Relaxed structures: Os3Ni on amorphous HfSiO4

The learned potential PET-MAD made the oxide and the electrode by melting and quenching. DFT then relaxed the atoms toward forces of 0.1 eV/Å.

A periodic stack of oxide and electrode (Hf19Ni23O76Os68Si19), relaxed in r2SCAN:
205
Lattice="10.5 0 0 0 10.5 0 0 0 27.3439" pbc="T T T"
O 6.66 2.323 0.348
O 0.712 0.908 0.393
Si 9.75 1.698 0.475
O 5.506 9.008 0.581
O 1.851 8.955 0.663
O 0.12 6.34 0.895
O 8.318 8.834 0.943
Si 6.856 8.135 1.019
Hf 5.653 0.738 1.116
Hf 10.182 8.245 1.083
O 3.859 6.386 1.151
O 5.875 4.735 1.567
O 3.641 0.839 1.763
O 9.098 1.826 1.948
O 8.845 4.601 1.987
Si 4.449 5.251 2.133
Hf 7.226 3.477 2.198
Si 10.019 5.646 2.234
O 6.952 0.055 2.328
Hf 1.912 10.272 2.251
O 3.465 3.959 2.388
O 6.7 7.546 2.523
O 10.458 9.763 2.515
O 5.631 2.124 2.713
O 9.301 7.065 2.812
O 0.717 5.331 3.239
Hf 8.708 0.1 3.268
Hf 3.808 2.279 3.282
O 2.644 8.885 3.398
O 4.632 5.919 3.582
Si 7.905 7.502 3.615
O 2.026 1.123 3.836
O 6.923 3.953 4.123
O 8.233 8.933 4.206
O 7.628 6.423 4.749
O 9.03 0.969 4.977
Si 2.575 8.401 4.955
Si 4.193 5.975 5.125
O 10.116 3.946 5.206
Hf 0.985 5.507 5.18
O 1.264 7.516 5.241
Si 6.949 5.054 5.293
Si 2.454 0.949 5.449
O 3.855 1.801 5.356
O 2.887 5.049 5.393
O 3.876 7.547 5.424
O 2.636 9.844 5.782
O 5.495 5.451 5.939
O 1.264 1.51 6.353
Si 9.41 4.24 6.62
O 7.841 4.604 6.559
Hf 9.836 1.129 6.739
O 10.375 5.514 7.016
Ni 4.715 1.523 7.29
O 9.486 2.896 7.539
Ni 3.13 10.105 7.852
Os 5.671 9.856 8.098
Ni 6.069 7.225 8.182
Ni 8.293 10.003 8.353
Ni 1.775 8.093 8.556
Ni 0.26 6.195 8.697
Ni 0.23 10.089 8.837
Os 1.942 1.723 9.089
Ni 9.025 7.939 9.228
Ni 9.593 2.051 9.331
Os 5.563 3.17 9.299
Os 7.101 1.252 9.43
Os 4.131 8.123 9.397
Os 4.399 0.9 9.606
Os 4.696 5.543 9.686
Os 2.286 6.019 9.982
Ni 0.877 3.89 10.114
Os 6.65 8.792 10.051
Os 7.229 6.262 10.157
Os 2.298 9.849 10.155
Ni 7.918 3.681 10.27
Os 3.307 3.412 10.38
Os 9.543 5.66 10.66
Os 0.586 7.866 10.702
Os 9.32 10.087 10.803
Os 0.628 1.478 11.112
Ni 5.322 7.184 11.502
Os 4.657 9.595 11.528
Os 5.924 4.388 11.639
Os 5.854 1.746 11.655
Os 8.398 1.701 11.678
Os 8.689 7.834 11.696
Ni 3.054 1.093 11.905
Ni 3.566 5.296 12.045
Os 2.864 7.769 12.009
Os 9.768 3.679 12.114
Ni 1.19 5.504 12.17
Os 7.107 9.943 12.289
Os 1.02 9.843 12.418
Os 1.778 3.179 12.589
Os 7.855 5.542 12.761
Os 4.237 3.045 13.166
Os 0.168 7.288 13.398
Os 4.927 0.508 13.688
Os 10.221 1.381 13.742
Os 5.307 6.027 13.672
Os 7.079 7.832 13.768
Os 9.265 9.519 13.756
Os 7.308 1.518 14.104
Os 2.755 6.322 14.221
Os 4.527 8.514 14.274
Os 2.415 1.271 14.372
Os 2.03 8.862 14.361
Os 9.039 3.747 14.454
Os 6.55 3.996 14.461
Ni 8.813 6.298 14.973
Os 2.613 3.722 15.187
Os 0.609 5.29 15.164
Os 4.864 2.305 15.584
Ni 8.777 0.45 15.841
Os 0.449 2.572 15.809
Os 6.114 10.146 15.82
Os 4.662 5.086 15.934
Os 8.221 8.503 15.939
Os 0.738 10.426 15.891
Os 0.208 7.837 15.956
Os 5.919 7.48 16.184
Os 3.387 10.002 16.203
Os 7.571 2.614 16.486
Os 3.191 7.263 16.657
Os 7.212 5.189 16.798
Os 9.573 4.43 17.109
Os 3.155 2.469 17.517
Ni 8.949 6.864 17.628
Os 0.898 6.133 17.727
Os 5.178 0.841 17.838
Os 5.589 3.439 17.814
Os 9.684 1.892 17.91
Os 2.99 4.841 17.856
Os 1.712 8.99 17.925
Os 9.594 9.473 17.877
Os 1.415 0.928 18.112
Ni 7.138 8.606 18.105
Os 4.607 8.824 18.094
Os 7.589 0.617 18.196
Os 5.111 6.153 18.16
Ni 0.946 3.562 18.442
Ni 2.824 7.052 19.173
Ni 3.443 0.213 19.381
Ni 0.199 7.753 19.369
O 6.187 5.957 19.874
O 6.666 8.611 20.028
Si 6.665 7.201 20.808
Hf 6.677 10.488 20.791
O 4.734 0.244 21.135
O 2.595 6.199 21.11
O 5.484 3.711 21.22
Hf 4.528 5.5 21.265
O 10.347 8.687 21.264
O 8.155 6.944 21.36
O 10.492 6.101 21.793
O 7.223 1.642 21.879
O 5.507 7.126 21.911
Si 9.576 7.393 21.879
O 2.38 10.005 22.022
O 1.452 4.04 22.237
Si 1.5 5.632 22.155
Si 6.437 3.087 22.315
Si 3.681 0.424 22.357
O 0.151 1.349 22.516
O 7.535 9.464 22.507
O 3.16 1.919 22.582
O 7.875 3.847 22.645
Hf 0.612 9.872 22.757
Hf 8.905 2.225 23.075
O 4.204 5.218 23.184
O 9.444 7.951 23.484
Hf 1.677 2.684 23.633
O 5.742 2.753 23.733
O 1.744 6.235 23.669
Si 7.833 8.532 23.787
O 4.405 10.434 23.757
O 7.117 7.163 24.197
O 10.063 3.235 24.412
O 1.345 8.926 24.364
O 7.891 1.535 24.727
O 10.168 0.262 24.813
Hf 3.437 5.428 24.916
O 2.346 1.045 25.036
O 2.378 3.805 25.055
Hf 0.582 7.103 25.134
O 7.88 9.429 25.149
Si 3.856 0.371 25.208
Si 8.679 0.291 25.454
O 9.951 5.555 25.613
Hf 6.197 2.766 25.656
Si 9.442 4.044 25.717
O 7.786 4.201 25.679
Hf 6.541 6.039 25.696
O 4.742 6.979 25.745
O 5.167 4.466 25.803
O 4.948 1.153 26.123
O 2.239 6.805 26.15
O 3.353 9.625 26.131
Hf 1.273 10.076 26.143
O 10.38 8.545 26.432
O 8.765 0.657 27.004
O 9.825 3.116 27.004
Hf 3.687 7.832 27.215
O 7.017 6.895 27.323

A periodic stack of oxide and electrode (Hf19Ni23O76Os68Si19), relaxed in r2SCAN:
205
Lattice="10.5 0 0 0 10.5 0 0 0 27.2508" pbc="T T T"
Hf 10.178 3.835 0.035
O 9.068 0.144 0.262
O 2.859 9.502 0.301
O 5.451 10.481 0.35
O 1.627 3.483 0.415
O 1.959 6.656 0.438
O 4.073 4.41 0.503
Hf 5.938 8.553 0.826
O 7.727 7.873 0.86
O 3.673 1.74 0.993
Si 3.064 3.298 1.085
Hf 1.422 8.5 1.131
Si 9.806 0.653 1.595
O 9.991 2.247 1.593
Hf 8.851 6.449 1.56
O 6.245 2.909 1.819
O 0.715 10.395 1.914
O 9.909 4.667 2.012
Hf 5.397 1.222 2.115
O 7.282 5.386 2.191
O 4.726 7.686 2.172
O 6.561 10.006 2.529
O 10.35 7.572 2.557
O 3.059 3.484 2.694
O 8.964 0.355 2.935
Si 6.779 4.031 2.9
O 2.51 8.919 3.029
Si 3.853 8.033 3.437
Hf 9.936 3.339 3.484
Si 7.787 9.927 3.591
O 7.983 3.253 3.652
O 8.257 8.375 3.761
O 1.289 2.021 3.992
O 5.616 4.376 3.994
Hf 1.427 10.428 3.966
O 5.225 1.361 4.079
Si 2.276 3.392 4.079
Si 9.81 7.96 4.08
O 1.143 4.531 4.231
O 3.319 6.778 4.316
O 4.69 8.979 4.445
O 0.083 9.251 4.663
O 7.603 0.092 5.03
O 9.843 6.705 5.058
O 3.389 3.475 5.24
Si 4.896 4.129 5.414
O 9.741 3.665 5.51
O 2.653 10.308 5.466
Hf 6.219 1.227 5.801
Si 3.959 9.448 5.819
Si 3.473 6.581 5.933
Hf 0.209 5.306 6.129
O 4.718 5.574 6.163
O 5.727 3.115 6.356
O 2.117 5.918 6.474
O 3.635 8.062 6.62
O 5.034 10.353 6.56
Ni 9.485 3.369 7.315
Ni 2.291 2.16 7.84
Ni 4.829 2.317 8.111
Ni 9.405 1.309 8.443
Ni 6.463 7.954 8.55
Os 8 9.92 8.454
Ni 5.495 10.417 8.465
Os 2.034 5.558 8.604
Ni 9.868 5.496 8.739
Ni 8.946 7.754 8.748
Os 0.662 3.377 9.211
Os 4.632 5.821 9.162
Os 4.164 8.512 9.211
Os 8.402 3.479 9.338
Os 7.409 5.835 9.436
Os 1.044 0.808 9.499
Os 0.791 7.41 9.618
Os 3.532 0.99 9.673
Os 3.248 3.572 9.744
Os 5.981 3.691 9.736
Os 7.206 1.27 9.784
Os 10.023 9.488 10.38
Ni 2.234 9.363 10.467
Os 7.525 8.802 10.626
Ni 2.974 7.003 10.778
Os 5.198 10.077 11.023
Os 9.534 1.72 11.094
Os 1.306 5.212 11.064
Os 9.307 6.942 11.121
Os 5.443 7.329 11.057
Os 1.606 2.406 11.411
Os 4.932 2.181 11.528
Os 9.418 4.361 11.462
Os 4.545 4.971 11.538
Ni 7.367 2.876 11.823
Os 7.067 5.345 11.851
Ni 0.976 8.075 12.102
Os 7.506 0.396 12.173
Ni 3.137 0.562 12.256
Os 0.728 0.145 12.406
Os 3.692 8.412 12.847
Os 9.061 8.982 12.79
Ni 6.461 8.646 13.039
Os 2.621 5.918 13.111
Os 3.338 3.275 13.153
Os 0.669 3.741 13.302
Os 10.399 6.198 13.403
Os 5.311 0.362 13.544
Ni 5.77 3.901 13.499
Os 5.291 6.491 13.566
Os 9.506 1.524 13.761
Os 7.925 6.741 13.804
Os 8.524 4.144 13.856
Ni 6.997 2.079 14.364
Ni 1.829 1.756 14.474
Os 1.519 7.928 14.55
Os 3.043 10.08 14.599
Os 7.574 10.166 14.812
Os 0.323 10.245 14.964
Os 4.056 4.737 15.106
Os 4.385 2.074 15.211
Os 9.439 8.192 15.332
Os 1.519 5.393 15.414
Os 6.586 5.193 15.55
Os 3.794 7.499 15.544
Os 10.496 3.245 15.662
Os 9.34 5.607 15.83
Os 6.697 7.778 15.801
Os 5.207 9.924 16.047
Os 8.975 1.035 16.442
Os 8.073 3.342 16.438
Os 2.484 3.383 16.91
Os 2.046 9.471 16.887
Os 0.995 1.252 17.008
Os 6.349 1.642 17.003
Os 0.633 7.212 17.041
Os 4.946 3.752 17.311
Os 3.58 1.016 17.407
Ni 2.885 5.913 17.443
Os 7.595 9.592 17.354
Os 5.367 6.193 17.542
Ni 10.162 9.527 17.484
Os 0.568 4.723 17.735
Os 8.662 7.353 17.658
Os 4.166 8.313 17.91
Os 7.626 5.201 18.03
Ni 9.633 2.872 18.273
Os 5.546 10.224 18.586
Ni 6.527 7.867 18.859
Ni 2.01 8.079 18.863
Ni 5.134 2.069 19.117
O 0.527 0.502 20.358
O 10.379 3.139 20.63
O 1.318 8.38 20.588
O 4.978 2.455 21.015
O 7.994 4.302 21.044
O 10.248 5.804 21.017
Si 0.672 1.863 21.276
Si 0.672 9.697 21.281
O 2.291 2.136 21.376
Si 9.562 4.384 21.384
Hf 6.233 3.86 21.84
O 9.8 8.898 21.788
Si 3.785 1.808 21.932
Hf 0.78 7.068 22.103
O 4.018 0.23 22.18
O 5.003 5.28 22.271
O 2.779 7.602 22.537
O 10.426 1.398 22.639
O 1.512 9.933 22.684
O 9.815 4.221 23
O 1.667 5.345 22.993
O 4.086 2.619 23.327
Hf 3.629 6.036 23.444
Hf 3.47 9.334 23.445
O 7.228 10.034 23.37
Hf 8.811 8.809 23.486
O 6.962 3.419 23.567
O 7.598 7.261 23.611
Si 0.71 4.265 23.827
O 1.494 2.894 23.851
O 10.414 7.426 23.949
O 4.923 7.641 23.982
Hf 0.976 1.013 24.327
Si 6.385 7.296 24.693
O 9.703 10.139 24.824
Si 6.574 10.198 24.827
O 4.963 10.374 24.843
Si 3.846 2.971 24.902
O 2.431 10.103 24.947
O 3.656 4.601 24.992
O 2.523 6.847 25.165
O 0.446 4.754 25.353
O 6.347 5.806 25.36
Hf 6.805 3.848 25.45
O 7.485 0.826 25.608
O 2.798 1.961 25.623
O 6.834 8.698 25.558
O 5.222 2.676 25.733
O 10.232 1.803 25.846
Hf 0.588 6.856 25.829
Si 9.074 0.647 25.974
Hf 3.739 0.373 26.527
O 8.32 3.5 26.581
Hf 3.596 6.044 26.74
O 4.916 7.434 26.81
O 0.204 8.468 26.87
O 9.688 5.905 27.092

A periodic stack of oxide and electrode (Hf19Ni23O76Os68Si19), relaxed in r2SCAN:
205
Lattice="10.5 0 0 0 10.5 0 0 0 26.4355" pbc="T T T"
Hf 8.214 3.084 0.024
O 5.619 9.769 0.095
Hf 1.244 2.403 0.35
O 3.403 5.706 0.482
O 9.815 2.221 0.65
Hf 10.151 6.702 0.706
Si 2.112 9.339 0.801
O 1.128 8.068 0.923
O 8.119 9.987 0.94
O 1.309 0.191 1.441
O 5.441 7.512 1.447
Si 5.108 9.099 1.488
O 8.735 7.47 1.715
O 3.5 9.241 1.675
O 2.271 2.862 2.013
O 0.173 5.348 2.046
O 7.696 3.323 2.103
Hf 4.341 6.086 2.103
O 4.865 3.944 2.22
Hf 8.193 9.105 2.722
O 6.039 9.67 2.696
Si 3.603 2.915 2.85
Si 6.399 3.928 2.87
Si 0.647 0.202 3.01
O 4.438 1.57 3.035
O 6.45 5.561 3.133
O 10.051 9.55 3.152
O 10.411 1.601 3.362
O 3.152 6.767 3.468
Si 10.452 5.451 3.631
O 7.748 0.609 3.917
Hf 8.689 2.314 3.955
O 8.866 5.285 4.016
O 1.912 10.465 3.983
Hf 5.664 0.642 4.249
O 6.528 3.083 4.229
O 3.297 3.721 4.219
O 0.587 6.828 4.199
O 0.645 4.187 4.386
Si 7.499 6.12 4.367
O 7.676 7.723 4.354
Si 2.129 6.931 4.728
O 4.38 9.766 4.738
Si 2.836 9.838 5.148
Si 2.056 4.136 5.225
O 2.321 8.329 5.503
O 6.84 5.447 5.682
O 2.362 5.66 5.705
O 8.521 2.718 5.881
O 5.315 1.681 5.982
Ni 7.84 8.557 6.231
O 1.991 3.047 6.372
Hf 6.501 3.46 6.449
O 2.733 0.217 6.51
O 4.61 3.965 6.953
Hf 3.552 2.045 7.066
Ni 6.607 6.583 7.29
Os 8.95 2.244 7.818
Ni 2.567 9.133 7.866
Os 6.522 9.043 8.127
Os 8.725 10.358 8.107
Os 8.764 7.572 8.294
Ni 4.453 7.683 8.5
Os 5.364 4.773 8.674
Os 0.296 8.968 8.686
Ni 4.517 10.181 8.89
Os 8.08 5.105 8.973
Os 0.119 5.989 9.017
Os 0.555 0.848 9.069
Ni 4.853 2.078 9.077
Os 7.058 2.864 9.33
Os 10.457 3.55 9.318
Os 2.167 7.316 9.474
Os 6.71 0.425 9.727
Os 6.52 7.093 9.689
Os 2.263 4.622 9.903
Os 2.497 2.026 10.127
Os 2.573 9.779 10.321
Ni 8.33 9.1 10.361
Os 9.007 1.295 10.463
Os 4.243 6.264 10.523
Os 8.883 6.648 10.8
Os 4.548 3.665 10.896
Os 0.3 8.415 11.139
Os 4.6 0.88 11.197
Os 8.885 3.882 11.237
Os 4.927 8.747 11.237
Os 6.672 5.124 11.415
Os 0.748 0.575 11.605
Ni 0.689 5.941 11.552
Os 0.918 3.273 11.796
Ni 6.775 2.373 11.872
Os 2.675 7.744 12.048
Ni 6.826 10.386 12.091
Ni 7.215 7.982 12.274
Os 2.849 5 12.366
Ni 9.155 9.894 12.594
Os 3.249 2.467 12.796
Os 9.399 2.019 13.004
Os 5.055 6.775 12.962
Os 3.271 10.153 12.982
Ni 9.573 7.325 13.118
Os 5.159 4.169 13.315
Ni 9.888 4.689 13.44
Os 0.985 9.173 13.46
Os 5.275 1.175 13.736
Ni 1.26 1.468 13.819
Os 7.615 3.645 13.834
Os 7.526 6.061 13.803
Os 5.68 9.109 14.025
Os 1.287 6.441 14.082
Ni 7.563 0.536 14.308
Os 1.606 3.887 14.44
Os 3.121 8.174 14.746
Os 8.262 8.614 14.85
Os 9.917 0.167 14.896
Os 3.588 5.587 14.885
Os 3.357 1.951 15.365
Os 5.739 3.055 15.521
Os 5.864 6.698 15.53
Os 8.844 2.427 15.637
Os 9.502 6.231 15.577
Ni 1.993 10.358 15.564
Os 0.433 8.3 15.746
Os 0.902 2.092 16.233
Os 5.475 0.726 16.424
Os 7.548 4.818 16.523
Os 6.345 8.891 16.628
Os 8.104 0.178 16.761
Ni 10.266 4.165 16.838
Os 2.426 4.325 16.91
Os 3.847 9.335 16.878
Os 4.964 4.886 17.127
Ni 3.562 6.853 17.088
Os 1.026 6.281 17.332
Os 8.781 8.198 17.277
Os 0.095 10.38 17.392
Os 7.061 2.446 17.575
Ni 4.311 2.604 17.616
Ni 2.524 0.889 17.691
Os 6.628 6.742 17.934
Os 1.73 8.655 17.893
Os 9.548 2.052 18.062
Ni 9.051 5.889 18.236
Os 1.257 2.948 18.679
Ni 6.847 4.44 18.918
Si 0.893 6.405 19.749
O 0.903 8.229 19.838
O 1.079 4.619 19.938
O 9.757 6.308 20.129
O 6.269 9.908 20.21
O 3.475 0.185 20.299
O 8.951 9.448 20.28
O 2.071 2.446 20.654
O 6.503 4.677 20.776
Si 10.482 9.187 20.806
O 0.789 0.091 20.85
O 4.381 8.261 20.903
Si 7.508 9.093 20.904
Si 4.754 9.822 20.857
Si 2.19 0.868 21.023
Hf 8.187 5.658 21.122
O 7.271 7.501 21.132
O 1.788 6.513 21.324
O 3.701 4.937 21.606
Hf 1.789 4.362 21.763
O 8.891 3.997 22.093
O 10.303 8.453 22.239
Hf 3.809 7.044 22.334
O 4.925 10.463 22.348
O 8.45 1.261 22.448
Hf 5.38 4.273 22.387
O 7.373 9.45 22.525
O 6.186 2.555 22.63
O 2.399 0.836 22.712
O 0.29 2.438 22.743
Si 9.158 2.599 22.842
O 0.446 5.307 23.012
O 5.584 6.186 22.962
O 2.493 8.606 22.998
Hf 6.638 0.8 23.251
O 8.184 6.199 23.261
Hf 0.964 7.296 23.334
O 2.478 3.332 23.497
Hf 6.835 7.743 23.506
Si 1.595 1.984 23.609
O 2.722 6.215 23.937
O 4.912 8.381 23.854
Hf 3.642 9.915 24.067
Hf 9.452 5.114 24.315
O 8.852 3.092 24.426
O 4.82 4.001 24.467
O 4.794 1.172 24.571
O 1.319 1.38 25.036
O 10.384 6.857 25.025
O 7.448 0.546 25.065
O 7.467 8.405 25.24
Hf 2.938 4.718 25.273
Si 4.875 2.597 25.384
O 2.609 9.587 25.72
O 1.077 4.164 25.796
O 3.449 2.818 26.143
Si 7.218 9.799 26.068
O 6.235 2.735 26.239
O 8.793 5.011 26.254

A periodic stack of oxide and electrode (Hf19Ni23O76Os68Si19), relaxed in r2SCAN:
205
Lattice="10.5 0 0 0 10.5 0 0 0 26.6508" pbc="T T T"
O 9.198 2.067 0.196
Hf 4.623 1.601 0.542
Si 0.28 1.941 0.547
O 3.35 10.227 0.471
O 0.654 0.378 0.728
O 9.705 6.87 0.659
O 1.749 4.797 1.01
O 6.581 2.118 1.116
O 8.205 4.327 1.058
Si 8.107 2.75 1.161
O 6.832 7.51 1.241
Hf 0.973 6.579 1.476
O 9.3 9.316 1.547
O 1.466 8.742 1.845
O 3.983 5.41 1.946
Si 3.044 9.421 1.865
O 5.763 10.496 1.919
O 3.412 2.115 1.989
O 0.52 2.609 2.033
Hf 8.296 6.07 2.021
O 4.13 8.265 2.046
Si 0.21 9.915 1.955
Hf 2.454 3.648 2.549
O 8.342 1.914 2.646
Si 6.758 1.108 2.693
O 10.129 5.883 2.937
Hf 5.861 8.608 3.029
O 3.012 10.363 3.161
O 0.25 0.143 3.377
O 7.404 4.981 3.461
Si 3.8 5.796 3.544
O 2.125 6.192 3.525
O 7.786 7.623 3.548
O 5.955 2.066 3.705
O 7.244 10.283 3.7
Hf 10.234 2.064 3.984
O 3.763 4.263 4.104
O 4.9 6.846 4.13
O 1.265 3.497 4.221
O 4.818 9.35 4.702
Si 3.467 10.303 4.728
O 9.397 3.861 4.821
Hf 0.433 5.54 4.834
Si 7.958 4.662 4.911
Si 8.636 7.67 4.94
O 10.228 7.998 4.966
O 9.114 0.665 5.27
O 3.704 1.338 5.287
Si 7.708 10.398 5.272
O 8.654 6.1 5.502
O 0.872 1.498 5.641
Hf 5.565 2.371 5.586
O 2.263 9.617 5.555
O 6.874 3.944 5.845
O 7.905 8.867 5.777
Hf 0.36 9.94 5.931
O 6.597 0.699 6.118
O 1.81 4.956 6.1
Hf 2.342 3.002 6.184
Os 4.921 7.521 6.249
O 4.258 3.528 6.58
Ni 5.434 5.159 7.109
Ni 0.466 1.719 7.575
Ni 1.353 5.942 7.601
Ni 2.452 0.137 7.982
Ni 6.442 0.092 8.018
Os 3.645 6.597 8.085
Ni 9.022 5.671 8.186
Ni 8.629 1.263 8.312
Os 6.286 7.222 8.279
Ni 10.325 7.532 8.32
Os 4.376 9.019 8.305
Ni 4.559 3.138 8.425
Os 10.431 9.98 8.679
Os 0.298 4.029 8.77
Os 1.978 8.426 9.012
Os 8.277 8.501 9.129
Os 6.614 2.176 9.207
Os 2.27 2.278 9.203
Ni 2.726 4.609 9.33
Os 4.288 0.741 9.623
Os 8.495 3.599 9.553
Os 5.236 5.255 9.638
Os 10.392 1.784 9.986
Os 7.724 6.007 10.119
Os 0.849 6.152 10.089
Os 6.154 9.498 10.123
Ni 1.841 0.054 10.436
Ni 8.506 0.043 10.528
Os 3.314 6.567 10.667
Os 4.151 3.039 10.91
Os 10.472 8.6 10.888
Os 3.75 8.966 10.925
Ni 6.641 3.892 11.089
Ni 5.677 7.267 11.15
Ni 10.43 4.086 11.307
Os 6.232 1.302 11.517
Os 7.936 8.301 11.717
Os 1.734 2.28 11.883
Os 8.614 2.251 11.945
Ni 2.336 4.659 11.947
Os 10.435 0.394 12.148
Os 9.539 6.411 12.05
Ni 4.741 5.164 12.192
Os 3.767 0.762 12.319
Os 1.485 6.981 12.505
Os 7.1 5.959 12.735
Os 5.7 9.4 12.711
Os 1.913 9.431 12.78
Os 7.973 0.025 13.191
Os 8.975 4.201 13.325
Os 4.022 7.407 13.327
Os 6.397 3.452 13.38
Os 9.981 8.618 13.584
Os 3.816 3.177 13.653
Os 1.038 3.596 13.904
Os 5.573 1.087 14.174
Os 2.03 1.153 14.327
Ni 10.077 1.404 14.319
Ni 6.529 7.853 14.45
Os 0.105 6.043 14.465
Os 3.797 9.747 14.518
Os 2.657 5.434 14.568
Os 5.332 5.413 14.623
Os 7.867 2.132 14.84
Os 1.937 7.873 15.001
Os 8.006 5.892 15.16
Os 8.349 9.949 15.595
Os 9.567 3.822 15.764
Os 5.387 3.126 15.919
Os 0.432 10.021 15.851
Os 4.454 7.626 15.985
Os 2.505 3.284 16.109
Os 9.621 7.763 16.071
Os 5.838 9.752 16.159
Os 3.955 1.04 16.327
Os 9.542 1.478 16.798
Os 4.062 5.145 16.815
Os 7.284 7.77 16.849
Os 6.95 1.407 16.942
Os 1.509 5.681 16.917
Os 2.686 9.346 16.982
Os 6.817 4.927 17.053
Os 1.635 1.202 17.212
Os 9.306 5.644 17.452
Os 0.55 3.493 17.759
Ni 0.694 7.902 17.819
Ni 8.442 3.304 18
Os 3.115 7.173 18.087
Ni 5.548 6.631 18.161
Ni 4.973 8.9 18.236
O 0.057 8.148 19.734
O 8.254 9.527 20.108
O 6.547 1.026 20.202
O 4.665 2.891 20.413
Si 9.672 9.164 20.716
Si 6.031 2.338 21.039
O 0.457 5.672 21.042
O 5.816 9.091 21.036
Si 7.032 10.192 20.965
Si 0.584 7.235 21.062
O 1.608 3.016 21.167
O 7.249 3.369 21.326
O 0.051 10.309 21.378
O 1.807 8.028 21.691
O 2.991 0.462 21.941
Hf 3.329 2.428 21.851
O 9.68 7.889 21.874
O 3.162 4.839 22.224
O 4.566 7.115 22.382
O 7.555 0.013 22.456
Hf 1.111 4.388 22.472
Si 5.67 8.292 22.457
O 5.511 1.916 22.576
Hf 1.579 9.884 22.591
O 7.098 7.673 22.842
Si 4.227 5.683 23.061
Hf 7.241 3.897 23.231
O 8.668 5.22 23.439
O 5.552 4.886 23.453
O 0.048 3.107 23.629
Hf 8.791 7.133 23.636
O 5.198 9.402 23.581
O 2.536 2.889 23.744
O 0.894 6.212 23.837
O 1.171 0.612 24.142
Hf 6.634 0.692 24.111
O 2.388 8.555 24.287
Si 1.18 2.215 24.372
O 7.392 2.441 24.509
O 3.436 6.054 24.521
Si 2.007 6.985 24.68
O 9.856 8.411 24.806
Hf 3.979 9.491 25.217
O 4.874 0.784 25.322
O 7.565 7.243 25.484
O 7.564 10.121 25.544
O 1.169 2.506 25.997
O 5.041 8.132 26.021
O 2.049 6.918 26.321
Hf 8.73 8.768 26.314
O 4.095 3.332 26.393
O 5.614 5.642 26.402
Si 6.218 7.103 26.396
Hf 3.696 5.184 26.577
